Relaxed structures from a DFT study of Cu at the Σ7 (0001) twist grain boundary in hcp Ru

They can include metastable forms and reference structures, such as a clean host or a free molecule. Learned potentials proposed many of the starting structures, and made any amorphous part.

A periodic cell (CuRu251), relaxed in r2SCAN with the first 42 atoms held:
252
Lattice="12.3917 0 0 -6.1959 10.7316 0 0 0 25.8435" pbc="T T T"
Ru 8.261 0 1.094
Ru 2.065 3.577 1.094
Ru -4.131 7.154 1.094
Ru 5.596 0.525 1.155
Ru 2.943 1.006 1.155
Ru 0.365 1.547 1.186
Ru 10.049 2.046 1.155
Ru 7.354 2.487 1.186
Ru 4.674 3.119 1.186
Ru -0.6 4.102 1.155
Ru 9.139 4.584 1.155
Ru 6.561 5.124 1.186
Ru 3.853 5.623 1.155
Ru 1.158 6.065 1.186
Ru -1.523 6.697 1.186
Ru 5.596 7.679 1.155
Ru 2.943 8.161 1.155
Ru 0.365 8.702 1.186
Ru -2.343 9.2 1.155
Ru -5.039 9.642 1.186
Ru 4.674 10.274 1.186
Ru 4.131 0 24.749
Ru 6.796 0.525 24.688
Ru 9.449 1.006 24.688
Ru -0.365 1.547 24.658
Ru 2.343 2.046 24.688
Ru 5.038 2.487 24.658
Ru 7.718 3.119 24.658
Ru -2.065 3.577 24.749
Ru 0.6 4.102 24.688
Ru 3.253 4.584 24.688
Ru 5.831 5.124 24.658
Ru 8.539 5.623 24.688
Ru -1.158 6.065 24.658
Ru 1.522 6.697 24.658
Ru 4.131 7.154 24.749
Ru 6.796 7.679 24.688
Ru -2.943 8.161 24.688
Ru -0.365 8.702 24.658
Ru 2.343 9.2 24.688
Ru 5.038 9.642 24.658
Ru -4.674 10.274 24.658
Ru 4.13 0.001 3.3
Ru 1.485 0.496 3.256
Ru 11.22 1.042 3.254
Ru 8.564 1.529 3.255
Ru 5.882 2.045 3.256
Ru 3.236 2.552 3.256
Ru 0.59 3.077 3.255
Ru -2.066 3.578 3.307
Ru 7.682 4.072 3.254
Ru 5.024 4.617 3.256
Ru 2.368 5.106 3.257
Ru -0.316 5.621 3.254
Ru -2.96 6.129 3.255
Ru 6.786 6.654 3.257
Ru 4.13 7.155 3.299
Ru 1.485 7.65 3.255
Ru -1.172 8.194 3.256
Ru -3.828 8.683 3.257
Ru 5.881 9.199 3.256
Ru 3.236 9.707 3.257
Ru 0.591 10.232 3.257
Ru 8.261 0.002 5.365
Ru 5.606 0.51 5.381
Ru 2.953 1.024 5.381
Ru 0.302 1.535 5.4
Ru 10.03 2.047 5.381
Ru 7.374 2.551 5.4
Ru 4.718 3.074 5.393
Ru 2.066 3.578 5.365
Ru -0.59 4.088 5.381
Ru 9.149 4.602 5.381
Ru 6.498 5.111 5.392
Ru 3.835 5.625 5.381
Ru 1.177 6.128 5.392
Ru -1.479 6.65 5.4
Ru -4.129 7.156 5.365
Ru 5.604 7.665 5.381
Ru 2.953 8.177 5.381
Ru 0.302 8.689 5.393
Ru -2.362 9.201 5.381
Ru -5.019 9.705 5.393
Ru 4.718 10.228 5.392
Ru 1.477 0.508 7.534
Ru 11.211 1.032 7.531
Ru 8.558 1.533 7.542
Ru 5.894 2.047 7.534
Ru 3.241 2.557 7.541
Ru 0.59 3.072 7.542
Ru 7.677 4.087 7.53
Ru 5.018 4.607 7.531
Ru 2.362 5.112 7.543
Ru -0.303 5.62 7.53
Ru -2.955 6.133 7.542
Ru 6.785 6.648 7.543
Ru 1.477 7.663 7.531
Ru -1.178 8.184 7.534
Ru -3.835 8.687 7.541
Ru 5.894 9.202 7.531
Ru 3.243 9.711 7.543
Ru 0.591 10.226 7.541
Ru 4.13 0.002 7.556
Ru -2.067 3.579 7.564
Ru 4.13 7.156 7.558
Ru 8.262 0.003 9.623
Ru 2.064 3.58 9.624
Ru -4.131 7.156 9.624
Ru 5.602 0.507 9.664
Ru 2.958 1.025 9.664
Ru 0.312 1.537 9.668
Ru 10.022 2.065 9.665
Ru 7.368 2.542 9.668
Ru 4.707 3.083 9.668
Ru -0.602 4.074 9.665
Ru 9.167 4.601 9.664
Ru 6.512 5.118 9.658
Ru 3.835 5.628 9.67
Ru 1.173 6.114 9.658
Ru -1.486 6.66 9.668
Ru 5.601 7.666 9.671
Ru 2.954 8.177 9.67
Ru 0.313 8.695 9.668
Ru -2.365 9.207 9.664
Ru -5.022 9.693 9.668
Ru 4.705 10.24 9.658
Ru 1.523 0.46 11.735
Ru 11.233 1.069 11.739
Ru 5.829 2.033 11.737
Ru 7.696 4.051 11.738
Ru 5.068 4.668 11.735
Ru -0.344 5.624 11.74
Ru 1.504 7.59 11.733
Ru -1.159 8.249 11.736
Ru 5.817 9.217 11.736
Ru 4.13 0.003 11.825
Ru 8.514 1.525 11.773
Ru 3.231 2.573 11.767
Ru 0.618 3.039 11.773
Ru 2.337 5.108 11.766
Ru -2.939 6.175 11.774
Ru 6.799 6.631 11.765
Ru 4.13 7.157 11.829
Ru -3.844 8.67 11.767
Ru 3.251 9.733 11.766
Ru 0.609 10.228 11.766
Cu -2.066 3.579 11.859
Ru 2.07 3.579 14.021
Ru 8.255 7.153 14.022
Ru 2.067 10.722 14.021
Ru 10.87 0.466 14.118
Ru 1.157 1.089 14.104
Ru 3.855 1.527 14.077
Ru 6.564 2.024 14.104
Ru 9.148 2.568 14.074
Ru -0.606 3.054 14.073
Ru 4.673 4.029 14.104
Ru 7.363 4.654 14.12
Ru -2.347 5.097 14.073
Ru 0.354 5.597 14.119
Ru 2.941 6.148 14.075
Ru 5.593 6.62 14.074
Ru -1.526 7.605 14.103
Ru 1.155 8.24 14.104
Ru 3.858 8.683 14.074
Ru 6.563 9.18 14.104
Ru -3.252 9.725 14.077
Ru -0.603 10.2 14.077
Ru 6.787 0.498 16.177
Ru 9.43 1.026 16.178
Ru -0.313 1.535 16.177
Ru 2.368 2.047 16.177
Ru 5.026 2.536 16.175
Ru 7.685 3.076 16.177
Ru -2.065 3.574 16.217
Ru 0.59 4.071 16.179
Ru 3.237 4.601 16.176
Ru 5.88 5.107 16.174
Ru 8.568 5.625 16.178
Ru -1.175 6.111 16.176
Ru 1.486 6.657 16.174
Ru 4.131 7.152 16.217
Ru 6.786 7.652 16.177
Ru -2.959 8.177 16.177
Ru -0.314 8.684 16.175
Ru 2.369 9.201 16.176
Ru 5.026 9.688 16.174
Ru -4.711 10.234 16.174
Ru -2.065 10.729 16.218
Ru 10.912 0.502 18.308
Ru 1.177 1.025 18.314
Ru 3.834 1.528 18.302
Ru 6.497 2.04 18.314
Ru 9.149 2.552 18.302
Ru -0.593 3.066 18.303
Ru 2.067 3.574 18.286
Ru 4.717 4.079 18.313
Ru 7.372 4.602 18.308
Ru -2.362 5.104 18.303
Ru 0.301 5.618 18.308
Ru 2.953 6.128 18.302
Ru 5.604 6.643 18.302
Ru 8.26 7.153 18.287
Ru -1.48 7.657 18.314
Ru 1.176 8.178 18.313
Ru 3.833 8.682 18.302
Ru 6.496 9.196 18.313
Ru -3.244 9.707 18.301
Ru -0.592 10.218 18.302
Ru 2.064 10.727 18.286
Ru 6.787 0.507 20.462
Ru 9.439 1.021 20.463
Ru -0.302 1.532 20.452
Ru 2.362 2.044 20.462
Ru 5.019 2.548 20.452
Ru 7.675 3.07 20.452
Ru 10.326 3.575 20.478
Ru 0.591 4.085 20.462
Ru 3.243 4.599 20.463
Ru 5.895 5.108 20.451
Ru 8.557 5.621 20.463
Ru -1.177 6.125 20.452
Ru 1.478 6.647 20.451
Ru 4.13 7.152 20.479
Ru 6.787 7.661 20.462
Ru -2.953 8.176 20.462
Ru -0.302 8.685 20.452
Ru 2.362 9.199 20.463
Ru 5.019 9.703 20.451
Ru -4.717 10.225 20.452
Ru -2.066 10.73 20.479
Ru 2.065 3.576 22.545
Ru 8.26 7.153 22.546
Ru 2.064 10.73 22.546
Ru 10.905 0.493 22.589
Ru 1.17 1.038 22.589
Ru 3.827 1.525 22.587
Ru 6.51 2.042 22.588
Ru 9.155 2.55 22.588
Ru -0.592 3.075 22.588
Ru 4.71 4.07 22.589
Ru 7.366 4.615 22.589
Ru -2.369 5.103 22.588
Ru 0.314 5.619 22.589
Ru 2.958 6.127 22.587
Ru 5.604 6.652 22.587
Ru -1.486 7.648 22.589
Ru 1.17 8.192 22.589
Ru 3.826 8.68 22.587
Ru 6.51 9.197 22.589
Ru -3.237 9.704 22.587
Ru -0.592 10.229 22.587

A periodic cell (CuRu251), relaxed in r2SCAN with the first 42 atoms held:
252
Lattice="12.3917 0 0 -6.1959 10.7316 0 0 0 25.8435" pbc="T T T"
Ru 8.261 0 1.094
Ru 2.065 3.577 1.094
Ru -4.131 7.154 1.094
Ru 5.596 0.525 1.155
Ru 2.943 1.006 1.155
Ru 0.365 1.547 1.186
Ru 10.049 2.046 1.155
Ru 7.354 2.487 1.186
Ru 4.674 3.119 1.186
Ru -0.6 4.102 1.155
Ru 9.139 4.584 1.155
Ru 6.561 5.124 1.186
Ru 3.853 5.623 1.155
Ru 1.158 6.065 1.186
Ru -1.523 6.697 1.186
Ru 5.596 7.679 1.155
Ru 2.943 8.161 1.155
Ru 0.365 8.702 1.186
Ru -2.343 9.2 1.155
Ru -5.039 9.642 1.186
Ru 4.674 10.274 1.186
Ru 4.131 0 24.749
Ru 6.796 0.525 24.688
Ru 9.449 1.006 24.688
Ru -0.365 1.547 24.658
Ru 2.343 2.046 24.688
Ru 5.038 2.487 24.658
Ru 7.718 3.119 24.658
Ru -2.065 3.577 24.749
Ru 0.6 4.102 24.688
Ru 3.253 4.584 24.688
Ru 5.831 5.124 24.658
Ru 8.539 5.623 24.688
Ru -1.158 6.065 24.658
Ru 1.522 6.697 24.658
Ru 4.131 7.154 24.749
Ru 6.796 7.679 24.688
Ru -2.943 8.161 24.688
Ru -0.365 8.702 24.658
Ru 2.343 9.2 24.688
Ru 5.038 9.642 24.658
Ru -4.674 10.274 24.658
Ru 4.132 0.005 3.299
Ru 1.488 0.498 3.255
Ru 11.222 1.044 3.255
Ru 8.566 1.532 3.265
Ru 5.884 2.047 3.254
Ru 3.237 2.555 3.256
Ru 0.594 3.081 3.256
Ru -2.064 3.582 3.3
Ru 7.684 4.076 3.256
Ru 5.027 4.621 3.254
Ru 2.37 5.109 3.256
Ru -0.311 5.625 3.264
Ru -2.957 6.131 3.257
Ru 6.789 6.656 3.263
Ru 4.133 7.159 3.3
Ru 1.488 7.653 3.255
Ru -1.169 8.198 3.254
Ru -3.827 8.686 3.256
Ru 5.883 9.202 3.255
Ru 3.238 9.711 3.257
Ru 0.594 10.235 3.257
Ru 8.267 0.01 5.368
Ru 5.612 0.518 5.381
Ru 2.958 1.031 5.381
Ru 0.308 1.541 5.396
Ru 10.037 2.051 5.384
Ru 7.375 2.556 5.391
Ru 4.723 3.078 5.394
Ru 2.07 3.586 5.364
Ru -0.583 4.092 5.381
Ru 9.155 4.607 5.392
Ru 6.5 5.117 5.393
Ru 3.842 5.631 5.381
Ru 1.182 6.134 5.396
Ru -1.472 6.662 5.389
Ru -4.124 7.165 5.366
Ru 5.612 7.67 5.383
Ru 2.959 8.184 5.38
Ru 0.306 8.695 5.392
Ru -2.357 9.21 5.384
Ru -5.014 9.71 5.393
Ru 4.722 10.236 5.392
Ru 1.487 0.513 7.532
Ru 11.224 1.042 7.53
Ru 8.559 1.545 7.547
Ru 5.902 2.058 7.532
Ru 3.247 2.571 7.543
Ru 0.599 3.081 7.539
Ru -2.067 3.597 7.529
Ru 7.691 4.097 7.503
Ru 5.027 4.617 7.531
Ru 2.374 5.122 7.541
Ru -0.295 5.636 7.534
Ru -2.943 6.137 7.51
Ru 6.794 6.656 7.546
Ru 1.488 7.674 7.529
Ru -1.17 8.198 7.53
Ru -3.825 8.698 7.54
Ru 5.899 9.214 7.53
Ru 3.25 9.722 7.54
Ru 0.597 10.233 7.544
Ru 4.143 0.017 7.56
Ru 4.137 7.167 7.558
Ru 8.271 0.012 9.625
Ru 2.061 3.595 9.622
Ru -4.115 7.166 9.621
Ru 5.624 0.533 9.671
Ru 2.971 1.045 9.663
Ru 0.325 1.551 9.668
Ru 10.033 2.07 9.664
Ru 7.376 2.56 9.681
Ru 4.723 3.099 9.67
Ru -0.585 4.096 9.662
Cu 9.184 4.624 9.654
Ru 6.536 5.128 9.67
Ru 3.858 5.639 9.668
Ru 1.187 6.133 9.664
Ru -1.475 6.679 9.666
Ru 5.61 7.677 9.664
Ru 2.972 8.198 9.665
Ru 0.316 8.692 9.667
Ru -2.356 9.223 9.668
Ru -5.009 9.696 9.666
Ru 4.715 10.272 9.667
Ru 1.538 0.474 11.732
Ru 11.247 1.115 11.739
Ru 5.848 2.055 11.747
Ru 7.781 4.085 11.747
Ru 5.063 4.692 11.742
Ru -0.341 5.633 11.724
Ru 1.536 7.63 11.735
Ru -1.142 8.271 11.741
Ru 5.843 9.211 11.732
Ru 4.148 0.024 11.826
Ru 8.553 1.546 11.762
Ru 3.263 2.59 11.769
Ru 0.605 3.076 11.763
Ru 2.359 5.126 11.76
Ru -2.94 6.17 11.788
Ru 6.798 6.661 11.753
Ru 4.143 7.169 11.83
Ru -3.845 8.704 11.762
Ru 3.266 9.747 11.772
Ru 0.609 10.222 11.766
Ru -2.034 3.588 11.873
Ru 2.056 3.559 14.017
Ru 8.263 7.131 14.003
Ru 2.059 10.711 14.018
Ru 10.856 0.429 14.106
Ru 1.146 1.064 14.107
Ru 3.836 1.515 14.078
Ru 6.55 2.002 14.114
Ru 9.124 2.547 14.084
Ru -0.619 3.024 14.059
Ru 4.656 4.01 14.104
Ru 7.326 4.618 14.098
Ru -2.361 5.088 14.076
Ru 0.349 5.584 14.104
Ru 2.935 6.131 14.078
Ru 5.583 6.603 14.072
Ru -1.538 7.58 14.097
Ru 1.145 8.22 14.108
Ru 3.841 8.669 14.08
Ru 6.547 9.159 14.108
Ru -3.26 9.706 14.076
Ru -0.613 10.182 14.074
Ru 6.777 0.479 16.182
Ru 9.425 1.007 16.177
Ru -0.324 1.514 16.178
Ru 2.356 2.034 16.176
Ru 5.014 2.52 16.176
Ru 7.672 3.062 16.178
Ru 10.318 3.559 16.223
Ru 0.58 4.058 16.178
Ru 3.226 4.586 16.174
Ru 5.871 5.094 16.177
Ru 8.548 5.607 16.173
Ru -1.181 6.095 16.173
Ru 1.474 6.641 16.174
Ru 4.124 7.137 16.219
Ru 6.777 7.634 16.178
Ru -2.968 8.16 16.172
Ru -0.326 8.669 16.176
Ru 2.358 9.187 16.177
Ru 5.017 9.674 16.177
Ru -4.72 10.218 16.173
Ru -2.073 10.714 16.217
Ru 10.905 0.49 18.317
Ru 1.169 1.013 18.312
Ru 3.825 1.517 18.301
Ru 6.489 2.029 18.314
Ru 9.141 2.54 18.304
Ru -0.598 3.052 18.302
Ru 2.057 3.564 18.285
Ru 4.709 4.069 18.313
Ru 7.364 4.591 18.314
Ru -2.371 5.094 18.303
Ru 0.293 5.606 18.315
Ru 2.945 6.118 18.301
Ru 5.597 6.63 18.304
Ru 8.254 7.14 18.282
Ru -1.488 7.645 18.312
Ru 1.168 8.167 18.313
Ru 3.826 8.671 18.302
Ru 6.491 9.183 18.313
Ru -3.25 9.695 18.301
Ru -0.6 10.207 18.303
Ru 2.058 10.717 18.286
Ru -1.181 6.118 20.45
Ru 6.783 0.5 20.462
Ru 9.434 1.014 20.462
Ru -0.306 1.524 20.452
Ru 2.357 2.038 20.462
Ru 5.014 2.541 20.452
Ru 7.67 3.063 20.45
Ru 10.322 3.569 20.479
Ru 0.587 4.077 20.462
Ru 3.238 4.591 20.462
Ru 5.89 5.101 20.452
Ru 8.553 5.615 20.462
Ru 1.474 6.64 20.451
Ru 4.126 7.145 20.479
Ru 6.783 7.655 20.461
Ru -2.957 8.168 20.462
Ru -0.306 8.679 20.451
Ru 2.357 9.191 20.462
Ru 5.014 9.695 20.452
Ru -4.721 10.217 20.451
Ru -2.07 10.723 20.479
Ru 2.062 3.572 22.546
Ru 8.259 7.149 22.545
Ru 2.062 10.726 22.545
Ru 10.903 0.49 22.589
Ru 1.168 1.034 22.589
Ru 3.824 1.522 22.587
Ru 6.508 2.039 22.589
Ru 9.152 2.546 22.587
Ru -0.595 3.071 22.586
Ru 4.707 4.067 22.588
Ru 7.364 4.612 22.589
Ru -2.371 5.099 22.587
Ru 0.312 5.616 22.589
Ru 2.956 6.123 22.587
Ru 5.602 6.649 22.587
Ru -1.488 7.644 22.588
Ru 1.168 8.189 22.589
Ru 3.825 8.676 22.587
Ru 6.508 9.193 22.588
Ru -3.24 9.701 22.588
Ru -0.594 10.226 22.587

A periodic cell (CuRu251), relaxed in r2SCAN with the first 42 atoms held:
252
Lattice="12.3917 0 0 -6.1959 10.7316 0 0 0 25.8435" pbc="T T T"
Ru 8.261 0 1.094
Ru 2.065 3.577 1.094
Ru -4.131 7.154 1.094
Ru 5.596 0.525 1.155
Ru 2.943 1.006 1.155
Ru 0.365 1.547 1.186
Ru 10.049 2.046 1.155
Ru 7.354 2.487 1.186
Ru 4.674 3.119 1.186
Ru -0.6 4.102 1.155
Ru 9.139 4.584 1.155
Ru 6.561 5.124 1.186
Ru 3.853 5.623 1.155
Ru 1.158 6.065 1.186
Ru -1.523 6.697 1.186
Ru 5.596 7.679 1.155
Ru 2.943 8.161 1.155
Ru 0.365 8.702 1.186
Ru -2.343 9.2 1.155
Ru -5.039 9.642 1.186
Ru 4.674 10.274 1.186
Ru 4.131 0 24.749
Ru 6.796 0.525 24.688
Ru 9.449 1.006 24.688
Ru -0.365 1.547 24.658
Ru 2.343 2.046 24.688
Ru 5.038 2.487 24.658
Ru 7.718 3.119 24.658
Ru -2.065 3.577 24.749
Ru 0.6 4.102 24.688
Ru 3.253 4.584 24.688
Ru 5.831 5.124 24.658
Ru 8.539 5.623 24.688
Ru -1.158 6.065 24.658
Ru 1.522 6.697 24.658
Ru 4.131 7.154 24.749
Ru 6.796 7.679 24.688
Ru -2.943 8.161 24.688
Ru -0.365 8.702 24.658
Ru 2.343 9.2 24.688
Ru 5.038 9.642 24.658
Ru -4.674 10.274 24.658
Ru 4.133 0.008 3.306
Ru 1.488 0.499 3.255
Ru 11.223 1.045 3.254
Ru 8.566 1.535 3.256
Ru 5.882 2.049 3.256
Ru 3.238 2.556 3.258
Ru 0.593 3.082 3.257
Ru -2.063 3.584 3.299
Ru 7.683 4.078 3.261
Ru 5.026 4.622 3.256
Ru 2.37 5.111 3.264
Ru -0.313 5.626 3.255
Ru -2.958 6.134 3.257
Ru 6.79 6.659 3.255
Ru 4.132 7.16 3.299
Ru 1.488 7.654 3.255
Ru -1.17 8.2 3.256
Ru -3.826 8.688 3.257
Ru 5.883 9.204 3.255
Ru 3.238 9.712 3.257
Ru 0.592 10.236 3.257
Ru 8.266 0.011 5.366
Ru 5.612 0.518 5.383
Ru 2.954 1.033 5.383
Ru 0.306 1.543 5.396
Ru 10.034 2.057 5.38
Ru 7.379 2.557 5.393
Ru 4.721 3.082 5.4
Ru 2.067 3.587 5.366
Ru -0.585 4.097 5.381
Ru 9.152 4.61 5.383
Ru 6.504 5.126 5.391
Ru 3.839 5.638 5.382
Ru 1.182 6.136 5.396
Ru -1.474 6.661 5.391
Ru -4.127 7.165 5.364
Ru 5.609 7.675 5.383
Ru 2.958 8.186 5.381
Ru 0.306 8.7 5.393
Ru -2.356 9.214 5.385
Ru -5.013 9.715 5.393
Ru 4.722 10.238 5.391
Ru 1.485 0.526 7.531
Ru 11.217 1.048 7.533
Ru 8.564 1.548 7.54
Ru 5.895 2.067 7.502
Ru 3.256 2.575 7.513
Ru 0.596 3.084 7.542
Ru 7.68 4.099 7.534
Ru 5.022 4.615 7.502
Ru 2.368 5.126 7.546
Ru -0.296 5.641 7.529
Ru -2.945 6.151 7.539
Ru 6.791 6.665 7.541
Ru 1.481 7.681 7.532
Ru -1.171 8.2 7.531
Ru -3.828 8.701 7.543
Ru 5.904 9.22 7.532
Ru 3.25 9.723 7.543
Ru 0.597 10.244 7.543
Ru 4.137 0.02 7.566
Ru -2.056 3.595 7.559
Ru 4.136 7.17 7.558
Ru 8.27 0.024 9.624
Cu 4.717 3.129 9.637
Ru 2.077 3.597 9.627
Ru -4.128 7.166 9.622
Ru 5.612 0.532 9.68
Ru 2.975 1.057 9.671
Ru 0.323 1.557 9.671
Ru 10.016 2.074 9.667
Ru 7.374 2.566 9.67
Ru -0.568 4.1 9.666
Ru 9.17 4.63 9.661
Ru 6.519 5.135 9.669
Ru 3.836 5.648 9.674
Ru 1.177 6.142 9.666
Ru -1.477 6.685 9.667
Ru 5.611 7.684 9.667
Ru 2.974 8.192 9.661
Ru 0.316 8.731 9.67
Ru -2.357 9.225 9.667
Ru -5.005 9.73 9.666
Ru 4.718 10.262 9.665
Ru 1.537 0.494 11.738
Ru 11.236 1.119 11.739
Ru 5.813 2.117 11.741
Ru 7.736 4.072 11.727
Ru -0.349 5.639 11.738
Ru 1.523 7.653 11.73
Ru -1.15 8.279 11.743
Ru 5.851 9.224 11.733
Ru 4.141 0.014 11.827
Ru 8.545 1.557 11.766
Ru 3.298 2.638 11.795
Ru 0.603 3.081 11.767
Ru -2.05 3.599 11.826
Ru 5.064 4.725 11.769
Ru 2.341 5.136 11.76
Ru -2.929 6.178 11.772
Ru 6.809 6.664 11.755
Ru 4.135 7.186 11.824
Ru -3.843 8.71 11.763
Ru 3.267 9.748 11.767
Ru 0.602 10.241 11.77
Ru 2.065 3.546 14
Ru 5.573 6.579 14.049
Ru 8.261 7.13 14.017
Ru 2.067 10.704 14.013
Ru 10.863 0.428 14.105
Ru 1.142 1.053 14.11
Ru 3.83 1.498 14.083
Ru 6.551 1.979 14.086
Ru 9.137 2.547 14.08
Ru -0.614 3.023 14.074
Ru 4.651 3.987 14.102
Ru 7.346 4.629 14.107
Ru -2.357 5.088 14.078
Ru 0.354 5.577 14.113
Ru 2.932 6.126 14.085
Ru -1.533 7.579 14.104
Ru 1.149 8.208 14.112
Ru 3.844 8.664 14.076
Ru 6.546 9.151 14.111
Ru -3.259 9.696 14.083
Ru -0.614 10.176 14.077
Ru 6.78 0.473 16.179
Ru 9.426 1.002 16.175
Ru -0.323 1.512 16.18
Ru 2.356 2.029 16.178
Ru 5.02 2.511 16.17
Ru 7.672 3.054 16.169
Ru 10.319 3.555 16.219
Ru 0.582 4.054 16.184
Ru 3.229 4.579 16.174
Ru 5.872 5.083 16.175
Ru 8.552 5.605 16.175
Ru -1.179 6.091 16.178
Ru 1.477 6.635 16.179
Ru 4.127 7.13 16.215
Ru 6.777 7.626 16.176
Ru -2.966 8.155 16.176
Ru -0.323 8.664 16.181
Ru 2.36 9.182 16.176
Ru 5.018 9.668 16.176
Ru -4.719 10.211 16.176
Ru -2.072 10.707 16.22
Ru 10.906 0.487 18.312
Ru 1.169 1.008 18.314
Ru 3.827 1.513 18.3
Ru 6.49 2.024 18.311
Ru 9.141 2.536 18.301
Ru -0.599 3.049 18.304
Ru 2.059 3.559 18.285
Ru 4.711 4.062 18.312
Ru 7.365 4.584 18.312
Ru -2.37 5.09 18.301
Ru 0.294 5.602 18.315
Ru 2.947 6.113 18.305
Ru 5.598 6.625 18.3
Ru 8.254 7.136 18.285
Ru -1.486 7.641 18.314
Ru 1.17 8.163 18.314
Ru 3.828 8.665 18.301
Ru 6.49 9.178 18.313
Ru -3.25 9.69 18.303
Ru -0.598 10.203 18.305
Ru 2.059 10.713 18.285
Ru 7.671 3.06 20.449
Ru 6.784 0.498 20.462
Ru 9.435 1.011 20.462
Ru -0.306 1.521 20.452
Ru 2.358 2.034 20.462
Ru 5.014 2.538 20.451
Ru 10.322 3.566 20.479
Ru 0.587 4.074 20.462
Ru 3.239 4.588 20.461
Ru 5.89 5.098 20.452
Ru 8.553 5.611 20.461
Ru -1.182 6.115 20.452
Ru 1.475 6.638 20.45
Ru 4.127 7.143 20.478
Ru 6.783 7.652 20.462
Ru -2.957 8.165 20.463
Ru -0.306 8.676 20.452
Ru 2.358 9.189 20.462
Ru 5.015 9.692 20.451
Ru -4.721 10.214 20.452
Ru -2.07 10.72 20.479
Ru 2.063 3.571 22.545
Ru 8.258 7.148 22.546
Ru 2.063 10.725 22.546
Ru 10.903 0.488 22.588
Ru 1.168 1.033 22.589
Ru 3.825 1.521 22.587
Ru 6.507 2.037 22.588
Ru 9.152 2.545 22.588
Ru -0.594 3.07 22.587
Ru 4.707 4.066 22.588
Ru 7.364 4.61 22.589
Ru -2.372 5.098 22.587
Ru 0.312 5.614 22.589
Ru 2.956 6.122 22.588
Ru 5.601 6.647 22.586
Ru -1.488 7.643 22.589
Ru 1.168 8.187 22.589
Ru 3.825 8.675 22.587
Ru 6.508 9.191 22.589
Ru -3.24 9.699 22.588
Ru -0.594 10.224 22.586
